Relaxed crystal structures

Y6Rh2C (P21/c), relaxed in r2SCAN:
{"group": "P2_1/c", "cell": {"a": 6.552, "b": 7.068, "c": 11.397, "beta": 124.01}, "sites": [["Y", "4e", 0.1258, 0.0457, 0.2435], ["Y", "4e", 0.2347, 0.6969, 0.0629], ["Y", "4e", 0.368, 0.1727, 0.0588], ["Rh", "4e", 0.2883, 0.0913, 0.7552], ["C", "2a", 0, 0, 0]]}

Y8Rh5C12 (C2/m), relaxed in r2SCAN:
{"group": "C2/m", "cell": {"a": 27.878, "b": 3.559, "c": 7.392, "beta": 93.52}, "sites": [["Y", "4i", 0.2937, 0, 0.8809], ["Y", "4i", 0.3004, 0, 0.391], ["Y", "4i", 0.4122, 0, 0.1713], ["Y", "4i", 0.4536, 0, 0.7057], ["Rh", "2a", 0, 0, 0], ["Rh", "4i", 0.1091, 0, 0.4876], ["Rh", "4i", 0.117, 0, 0.1262], ["C", "4i", 0.0231, 0, 0.7557], ["C", "4i", 0.0482, 0, 0.6143], ["C", "4i", 0.1591, 0, 0.8833], ["C", "4i", 0.168, 0, 0.3466], ["C", "4i", 0.2069, 0, 0.8704], ["C", "4i", 0.2158, 0, 0.3673]]}

Y4C5 (P2/m), no spin, relaxed in r2SCAN:
{"group": "P2/m", "cell": {"a": 11.931, "b": 3.677, "c": 6.592, "beta": 91.3}, "sites": [["Y", "2m", 0.1972, 0, 0.1032], ["Y", "2m", 0.3045, 0, 0.6105], ["Y", "2n", 0.9573, 0.5, 0.2438], ["Y", "2n", 0.5437, 0.5, 0.744], ["C", "1a", 0, 0, 0], ["C", "1g", 0.5, 0, 0.5], ["C", "2n", 0.6529, 0.5, 0.1131], ["C", "2n", 0.843, 0.5, 0.5757], ["C", "2n", 0.764, 0.5, 0.136], ["C", "2n", 0.7398, 0.5, 0.6435]]}
